Relaxed structures from a DFT study of F on O's site in amorphous Ga-Zn oxide (Ga:Zn = 1:5)

They can include metastable forms and reference structures, such as a clean host or a free molecule. Learned potentials proposed many of the starting structures, and made any amorphous part.

A periodic cell (FGa12O77Zn60, charge +1), relaxed in r2SCAN:
150
Lattice="12.3414 0 0 0 12.3414 0 0 0 12.3414" pbc="T T T"
Zn 6.305 2.574 0.307
Zn 3.122 10.233 0.27
Ga 0.222 11.677 0.308
O 0.866 3.826 0.547
Zn 2.768 2.725 0.613
Zn 6.345 10.942 0.633
O 4.459 11.57 0.71
O 4.873 3.744 0.813
Zn 11.884 8.281 0.809
O 8.077 2.191 0.868
Zn 8.636 8.21 0.927
Ga 1.552 5.47 1.061
O 9.56 12.001 1.087
Zn 9.167 3.808 1.341
O 6.849 9.101 1.311
O 2.793 8.722 1.434
O 0.003 10.167 1.433
O 0.01 0.711 1.493
O 0.18 6.607 1.458
Ga 6.212 7.352 1.475
O 7.825 6.501 1.614
O 10.192 8.631 1.914
Ga 8.311 0.721 1.988
Zn 0.24 2.731 2.101
Zn 10.43 10.575 2.088
O 6.942 11.888 2.241
Zn 4.544 4.952 2.326
O 2.354 2.351 2.38
O 10.924 3.744 2.443
O 2.619 5.336 2.569
Zn 1.465 9.721 2.642
Zn 4.276 11.741 2.677
Zn 11.537 5.573 2.76
O 4.996 6.943 2.785
Zn 1.573 0.665 2.905
Zn 11.057 0.607 3.115
Zn 3.864 8.562 3.1
O 8.197 3.939 3.205
Zn 7.006 10.084 3.155
O 2.317 11.361 3.308
Zn 8.251 5.875 3.37
O 5.029 10.069 3.463
O 9.152 1.232 3.579
Ga 9.996 8.197 3.748
O 4.537 0.906 3.791
Zn 3.686 2.601 3.84
O 0.149 1.584 3.905
O 10.109 6.333 3.93
O 10.409 11.305 3.909
Zn 9.758 3.081 3.962
O 4.904 4.103 3.963
O 8.308 8.861 4.034
O 2.271 8.863 4.296
Zn 6.693 3.727 4.445
Ga 2.306 5.216 4.419
O 0.489 5.781 4.481
O 11.471 8.754 4.646
Zn 6.091 0.618 4.732
Zn 5.256 6.612 4.749
Zn 0.717 7.718 4.85
O 7.037 5.895 4.919
O 2.326 3.499 5.146
O 7.034 11.289 5.136
Zn 8.923 12.183 5.084
Zn 2.318 10.857 5.221
Zn 0.429 2.808 5.291
Zn 5.179 10.323 5.414
Zn 11.289 10.516 5.445
O 10.834 3.352 5.531
Zn 11.014 5.367 5.536
O 3.484 6.194 5.503
O 6.524 2.239 5.689
Zn 8.033 9.661 5.768
O 5.219 8.41 5.892
Zn 3.254 8.137 6.234
O 0.637 11.055 6.312
O 3.8 11.216 6.419
Ga 7.663 6.473 6.529
O 9.634 10.575 6.561
O 1.363 7.935 6.698
O 8.772 0.928 6.788
O 9.295 5.722 6.788
Zn 10.292 2.15 6.973
O 0.903 2.27 7.118
Zn 2.729 3.162 7.067
O 7.902 8.233 7.103
Ga 7.152 1.672 7.301
Zn 0.56 0.343 7.377
O 11.954 5.278 7.381
Zn 4.159 5.821 7.519
O 6.166 5.968 7.611
Zn 1.261 6.274 7.627
Zn 0.563 9.492 7.558
Zn 5.773 8.143 7.798
Zn 9.585 8.955 7.833
Zn 4.237 0.037 7.895
O 11.099 0.672 8.08
O 2.602 4.87 8.13
Ga 10.28 5.269 8.221
O 3.841 7.664 8.163
Zn 9.467 11.899 8.216
O 6.129 0.465 8.271
O 3.695 2.005 8.309
Zn 12.328 3.499 8.296
O 11.362 8.611 8.417
O 10.247 3.454 8.522
O 7.273 2.893 8.738
Zn 6.836 4.721 8.895
O 1.444 9.863 9.222
O 1.233 0.485 9.297
O 9.319 10.223 9.346
Zn 5.251 2.296 9.453
Zn 2.61 8.325 9.472
O 1.18 6.862 9.602
O 6.28 8.628 9.584
Zn 2.195 2.155 9.708
Zn 9.122 2.457 9.75
O 10.446 6.209 9.778
Ga 11.819 7.494 9.821
O 3.929 11.617 9.808
Zn 11.739 0.939 9.923
F 4.946 4.4 9.937
O 8.797 0.566 9.967
O 0.77 3.585 10.048
Ga 2.078 11.347 10.01
Zn 6.94 0.145 10.087
Zn 1.94 5.124 10.121
Zn 5.037 10.003 10.274
Zn 10.957 10.048 10.336
Zn 7.909 9.497 10.365
O 7.56 5.47 10.467
Zn 6.595 7.136 10.756
O 5.894 1.493 11.105
O 10.692 2.127 11.067
O 3.556 9.019 11.062
O 6.672 10.84 11.091
Ga 9.172 6.031 11.169
O 11.428 11.7 11.18
O 3.192 2.06 11.308
O 11.538 8.504 11.3
O 8.504 7.811 11.391
Zn 4.225 0.46 11.55
Zn 11.665 3.694 11.635
Zn 9.746 0.468 11.71
Zn 4.611 5.005 11.772
O 2.71 5.762 11.902
O 1.861 11.487 11.852
O 10.006 4.798 12.214
O 5.333 6.813 12.234
Zn 3.451 7.565 12.317

A periodic cell (FGa12O77Zn60, charge +1), relaxed in HSE06:
150
Lattice="12.3414 0 0 0 12.3414 0 0 0 12.3414" pbc="T T T"
Zn 6.294 2.571 0.307
Zn 3.124 10.228 0.255
Ga 0.221 11.665 0.305
O 0.866 3.836 0.549
Zn 2.754 2.738 0.612
Zn 6.336 10.93 0.635
O 4.456 11.563 0.71
O 4.869 3.754 0.811
Zn 11.875 8.278 0.802
O 8.064 2.197 0.882
Zn 8.625 8.196 0.941
Ga 1.551 5.475 1.064
O 9.58 12.02 1.099
Zn 9.164 3.811 1.34
O 6.843 9.093 1.316
O 2.796 8.729 1.434
O 0.005 10.162 1.431
O 0.015 0.701 1.483
O 0.183 6.607 1.459
Ga 6.209 7.351 1.486
O 7.814 6.501 1.631
O 10.189 8.631 1.912
Ga 8.315 0.725 1.986
Zn 0.242 2.729 2.097
Zn 10.434 10.571 2.09
O 6.959 11.884 2.226
Zn 4.537 4.949 2.334
O 2.351 2.343 2.378
O 10.926 3.749 2.436
O 2.611 5.331 2.571
Zn 1.475 9.728 2.64
Zn 4.272 11.737 2.681
Zn 11.54 5.578 2.768
O 4.992 6.946 2.788
Zn 1.556 0.665 2.897
Zn 11.047 0.61 3.097
Zn 3.861 8.569 3.1
O 8.2 3.943 3.215
Zn 7.005 10.091 3.155
O 2.311 11.368 3.31
Zn 8.254 5.873 3.384
O 5.031 10.069 3.464
O 9.148 1.232 3.577
Ga 10.002 8.2 3.743
O 4.541 0.903 3.787
Zn 3.684 2.594 3.833
O 0.134 1.591 3.892
O 10.112 6.341 3.934
O 10.413 11.312 3.904
Zn 9.765 3.078 3.952
O 4.904 4.094 3.96
O 8.321 8.868 4.027
O 2.275 8.867 4.304
Ga 2.308 5.21 4.419
Zn 6.69 3.732 4.452
O 0.496 5.782 4.485
O 11.472 8.755 4.638
Zn 6.089 0.626 4.736
Zn 5.263 6.626 4.75
O 7.038 5.899 4.929
Zn 0.719 7.722 4.855
O 2.323 3.499 5.144
O 7.033 11.289 5.137
Zn 8.921 12.182 5.083
Zn 2.311 10.868 5.222
Zn 0.427 2.802 5.287
Zn 5.178 10.319 5.412
Zn 11.287 10.517 5.435
O 10.832 3.354 5.53
Zn 11.011 5.363 5.542
O 3.486 6.188 5.498
O 6.534 2.238 5.695
Zn 8.037 9.657 5.761
O 5.223 8.409 5.893
Zn 3.255 8.128 6.228
O 0.63 11.056 6.315
O 3.803 11.225 6.41
Ga 7.666 6.474 6.534
O 9.632 10.578 6.555
O 1.363 7.932 6.7
O 8.771 0.933 6.789
O 9.288 5.717 6.802
Zn 10.285 2.158 6.978
O 0.893 2.27 7.115
Zn 2.719 3.158 7.067
O 7.91 8.229 7.096
Ga 7.155 1.673 7.303
Zn 0.55 0.344 7.387
O 11.95 5.283 7.385
Zn 4.154 5.827 7.509
O 6.17 5.966 7.607
Zn 1.262 6.272 7.627
Zn 0.571 9.489 7.56
Zn 5.774 8.126 7.801
Zn 9.586 8.973 7.832
Zn 4.241 0.035 7.896
O 11.094 0.678 8.086
O 2.604 4.868 8.125
Ga 10.283 5.267 8.222
O 3.839 7.664 8.156
Zn 9.465 11.905 8.215
O 6.131 0.474 8.274
O 3.694 2.002 8.307
Zn 12.334 3.508 8.295
O 11.362 8.625 8.43
O 10.251 3.458 8.526
O 7.267 2.895 8.73
Zn 6.835 4.723 8.899
O 1.454 9.865 9.217
O 1.233 0.477 9.298
O 9.315 10.228 9.348
Zn 5.264 2.287 9.436
Zn 2.609 8.324 9.469
O 1.175 6.862 9.599
O 6.283 8.622 9.584
Zn 2.202 2.143 9.714
Zn 9.135 2.453 9.754
O 10.447 6.212 9.77
Ga 11.819 7.493 9.816
O 3.925 11.607 9.805
Zn 11.739 0.925 9.927
F 4.949 4.402 9.945
O 8.796 0.571 9.977
O 0.779 3.584 10.044
Ga 2.08 11.344 10.008
Zn 6.941 0.152 10.097
Zn 1.937 5.128 10.117
Zn 5.041 9.997 10.273
Zn 10.962 10.04 10.326
Zn 7.905 9.497 10.361
O 7.571 5.481 10.456
Zn 6.606 7.141 10.772
O 5.883 1.494 11.104
O 10.703 2.124 11.068
O 3.562 9.009 11.058
O 6.67 10.839 11.09
Ga 9.176 6.036 11.16
O 11.428 11.688 11.182
O 3.172 2.032 11.324
O 11.54 8.496 11.294
O 8.511 7.809 11.399
Zn 4.224 0.451 11.544
Zn 11.666 3.698 11.631
Zn 9.762 0.468 11.713
Zn 4.608 5.016 11.776
O 1.851 11.467 11.844
O 2.707 5.768 11.908
O 9.999 4.802 12.204
O 5.338 6.816 12.245
Zn 3.458 7.568 12.324

A periodic cell (FGa12O77Zn60, charge -1), relaxed in r2SCAN:
150
Lattice="12.3414 0 0 0 12.3414 0 0 0 12.3414" pbc="T T T"
O 5.319 6.867 0.046
Zn 3.461 7.529 0.03
Zn 6.265 2.568 0.294
Zn 3.108 10.182 0.289
Ga 0.17 11.664 0.296
Zn 2.819 2.92 0.55
O 0.882 3.883 0.594
Zn 6.384 10.921 0.615
O 4.829 3.827 0.653
O 4.483 11.494 0.692
Zn 8.642 8.033 0.818
Zn 11.843 8.293 0.829
O 8.03 2.206 0.89
Ga 1.48 5.571 1.11
O 9.551 12.027 1.067
O 6.943 9.106 1.295
Zn 9.189 3.793 1.392
O 0.006 0.705 1.481
O 2.784 8.717 1.497
O 12.282 10.178 1.466
O 0.101 6.664 1.602
Ga 6.218 7.406 1.573
O 7.793 6.475 1.714
O 10.109 8.614 1.887
Ga 8.31 0.727 1.996
Zn 0.274 2.736 2.095
Zn 4.459 5.03 2.147
Zn 10.355 10.562 2.079
O 6.954 11.879 2.231
O 2.376 2.395 2.329
O 10.952 3.717 2.499
O 2.577 5.371 2.608
Zn 1.45 9.733 2.627
Zn 4.273 11.722 2.65
Zn 1.626 0.695 2.819
Zn 11.51 5.548 2.871
O 4.989 6.961 2.856
Zn 11.083 0.58 3.125
O 8.231 3.921 3.218
Zn 3.854 8.549 3.182
Zn 7.014 10.083 3.164
O 2.326 11.382 3.269
Zn 8.232 5.86 3.464
O 5.032 10.075 3.471
O 4.614 0.994 3.595
O 9.151 1.222 3.592
Ga 9.959 8.182 3.739
Zn 3.698 2.654 3.769
O 4.971 4.178 3.809
O 0.19 1.549 3.892
O 10.377 11.297 3.899
Zn 9.784 3.052 3.995
O 10.077 6.327 4.013
O 8.279 8.841 4.058
O 2.23 8.905 4.31
Zn 6.716 3.609 4.382
Ga 2.253 5.224 4.446
O 0.459 5.785 4.55
O 11.432 8.75 4.642
Zn 6.06 0.557 4.653
Zn 5.204 6.123 4.659
Zn 0.697 7.738 4.868
O 7.048 5.806 5.021
O 2.356 3.479 5.102
O 7.038 11.278 5.106
Zn 8.885 12.188 5.132
Zn 2.287 10.864 5.192
Zn 0.43 2.787 5.273
Zn 5.142 10.379 5.441
O 10.851 3.327 5.546
O 3.477 6.192 5.485
Zn 11.236 10.509 5.453
O 6.439 2.178 5.618
Zn 10.947 5.36 5.684
Zn 7.952 9.606 5.798
O 5.216 8.557 6.025
Zn 3.309 8.09 6.268
O 0.607 11.04 6.281
O 3.764 11.389 6.329
Ga 7.648 6.393 6.65
O 9.562 10.596 6.551
O 1.385 7.934 6.698
O 8.686 1.002 6.822
O 9.283 5.651 6.904
Zn 10.309 2.09 6.988
Zn 2.719 3.116 7.043
O 0.889 2.242 7.089
O 7.949 8.191 7.148
Ga 7.012 1.729 7.303
Zn 0.556 0.322 7.372
O 11.887 5.32 7.451
Zn 0.612 9.501 7.549
Zn 4.198 5.769 7.606
Zn 1.234 6.257 7.62
O 6.173 5.988 7.745
Zn 5.773 8.14 7.845
Zn 9.6 9.004 7.841
Zn 4.242 0.039 7.917
O 2.571 4.854 7.97
O 11.073 0.541 8.057
O 6.172 0.329 8.197
O 3.857 7.608 8.199
Zn 9.341 11.977 8.244
O 3.596 1.937 8.319
Zn 0.093 3.579 8.272
Ga 10.15 5.121 8.417
O 10.456 3.29 8.503
O 11.379 8.753 8.523
O 6.697 3.058 8.558
O 1.526 9.85 9.186
O 1.192 0.454 9.289
Zn 6.737 4.848 9.326
O 9.259 10.286 9.366
Zn 5.071 2.461 9.466
Zn 2.676 8.313 9.513
O 1.279 6.873 9.576
O 6.256 8.594 9.659
Zn 2.161 2.135 9.765
O 8.653 4.696 9.794
Ga 11.946 7.534 9.844
O 3.919 11.6 9.815
Zn 11.694 0.942 9.879
Zn 9.22 2.731 9.946
O 10.732 6.168 9.863
O 8.729 0.823 9.989
Ga 2.067 11.348 10.02
Zn 6.886 0.262 10.053
O 0.841 3.63 10.053
F 3.959 4.177 10.176
Zn 2.077 5.138 10.203
Zn 7.843 9.49 10.292
Zn 5.038 10.026 10.321
Zn 10.984 10.059 10.258
Zn 6.461 6.979 10.721
O 5.76 1.547 11.08
O 10.784 2.125 11.131
Ga 9.355 5.868 11.095
O 3.599 8.995 11.102
O 6.695 10.907 11.062
O 11.372 11.698 11.165
O 8.387 7.468 11.298
O 11.549 8.539 11.316
O 2.883 1.756 11.463
Zn 5.267 4.991 11.495
Zn 4.191 0.418 11.582
Zn 11.784 3.686 11.628
Zn 9.717 0.498 11.681
O 1.782 11.33 11.848
O 2.559 5.891 12.003
O 10.093 4.776 12.333

A periodic cell (FGa12O77Zn60, charge -1), relaxed in HSE06:
150
Lattice="12.3414 0 0 0 12.3414 0 0 0 12.3414" pbc="T T T"
Zn 3.462 7.537 0.038
O 5.319 6.877 0.055
Zn 6.262 2.563 0.295
Zn 3.112 10.186 0.274
Ga 0.171 11.653 0.295
Zn 2.816 2.915 0.546
O 0.884 3.887 0.593
Zn 6.375 10.915 0.622
O 4.832 3.83 0.656
O 4.48 11.497 0.693
Zn 8.631 8.023 0.835
Zn 11.838 8.287 0.824
O 8.024 2.207 0.905
Ga 1.48 5.569 1.112
O 9.563 12.033 1.075
O 6.937 9.102 1.301
Zn 9.192 3.792 1.394
O 0.008 0.694 1.474
O 2.789 8.732 1.498
O 12.287 10.171 1.461
O 0.105 6.658 1.599
Ga 6.213 7.408 1.581
O 7.779 6.479 1.733
O 10.11 8.612 1.886
Ga 8.317 0.726 1.995
Zn 0.277 2.735 2.088
Zn 10.364 10.556 2.079
Zn 4.455 5.027 2.153
O 6.968 11.879 2.224
O 2.379 2.385 2.322
O 10.957 3.723 2.495
O 2.572 5.362 2.609
Zn 1.459 9.74 2.628
Zn 4.27 11.722 2.654
Zn 1.61 0.695 2.814
Zn 11.518 5.553 2.883
O 4.982 6.966 2.856
Zn 11.079 0.582 3.111
O 8.236 3.923 3.227
Zn 3.852 8.559 3.182
Zn 7.011 10.089 3.167
O 2.322 11.389 3.271
Zn 8.237 5.856 3.475
O 5.033 10.08 3.475
O 4.616 0.99 3.597
O 9.153 1.219 3.589
Ga 9.965 8.183 3.736
Zn 3.699 2.65 3.761
O 4.971 4.178 3.81
O 0.179 1.56 3.878
O 10.385 11.302 3.894
Zn 9.792 3.048 3.986
O 10.08 6.334 4.016
O 8.293 8.85 4.05
O 2.233 8.909 4.314
Zn 6.717 3.623 4.394
Ga 2.256 5.217 4.445
O 0.47 5.785 4.553
Zn 5.203 6.123 4.65
O 11.435 8.748 4.634
Zn 6.064 0.566 4.652
Zn 0.701 7.74 4.874
O 7.046 5.806 5.028
O 2.356 3.476 5.095
O 7.036 11.278 5.108
Zn 8.884 12.183 5.132
Zn 2.283 10.871 5.194
Zn 0.427 2.783 5.27
Zn 5.144 10.373 5.445
Zn 11.238 10.508 5.441
O 10.847 3.326 5.546
O 3.477 6.184 5.483
O 6.457 2.176 5.618
Zn 10.935 5.353 5.694
Zn 7.961 9.6 5.791
O 5.217 8.557 6.032
Zn 3.312 8.078 6.27
O 0.603 11.04 6.286
O 3.767 11.391 6.325
O 9.564 10.595 6.543
Ga 7.649 6.393 6.651
O 1.386 7.933 6.701
O 8.686 1.005 6.823
O 9.271 5.638 6.913
Zn 10.302 2.098 6.996
Zn 2.71 3.111 7.038
O 0.881 2.244 7.086
O 7.961 8.185 7.139
Ga 7.013 1.725 7.302
Zn 0.549 0.324 7.38
O 11.878 5.329 7.456
Zn 4.19 5.772 7.609
Zn 1.231 6.257 7.622
Zn 0.617 9.498 7.553
O 6.174 5.991 7.741
Zn 5.77 8.121 7.848
Zn 9.604 9.015 7.837
Zn 4.247 0.04 7.915
O 2.564 4.847 7.958
O 11.07 0.544 8.059
O 6.177 0.329 8.196
O 3.851 7.605 8.202
Zn 9.343 11.981 8.24
O 3.594 1.933 8.314
Zn 0.096 3.592 8.268
Ga 10.145 5.118 8.42
O 6.683 3.053 8.543
O 10.464 3.294 8.508
O 11.381 8.751 8.525
O 1.529 9.857 9.184
O 1.191 0.449 9.291
Zn 6.747 4.839 9.311
O 9.262 10.286 9.364
Zn 5.067 2.462 9.461
Zn 2.664 8.312 9.512
O 1.268 6.871 9.577
O 6.259 8.604 9.654
Zn 2.161 2.128 9.765
O 8.658 4.688 9.793
Ga 11.937 7.528 9.838
O 3.913 11.596 9.812
Zn 11.693 0.926 9.88
O 10.717 6.174 9.856
O 8.732 0.823 9.998
Zn 9.242 2.727 9.956
O 0.844 3.63 10.049
Ga 2.067 11.348 10.019
Zn 6.887 0.274 10.056
F 3.959 4.189 10.168
Zn 2.069 5.141 10.209
Zn 7.831 9.517 10.28
Zn 5.036 10.026 10.319
Zn 10.984 10.047 10.258
Zn 6.474 6.998 10.736
O 5.758 1.552 11.079
O 10.797 2.118 11.135
Ga 9.348 5.862 11.089
O 3.599 8.991 11.097
O 6.688 10.915 11.065
O 11.374 11.687 11.168
O 8.396 7.459 11.312
O 11.553 8.529 11.31
O 2.891 1.757 11.458
Zn 5.249 5.006 11.505
Zn 4.193 0.414 11.571
Zn 11.787 3.689 11.624
Zn 9.732 0.495 11.685
O 1.778 11.329 11.842
O 2.551 5.903 12.008
O 10.085 4.77 12.321
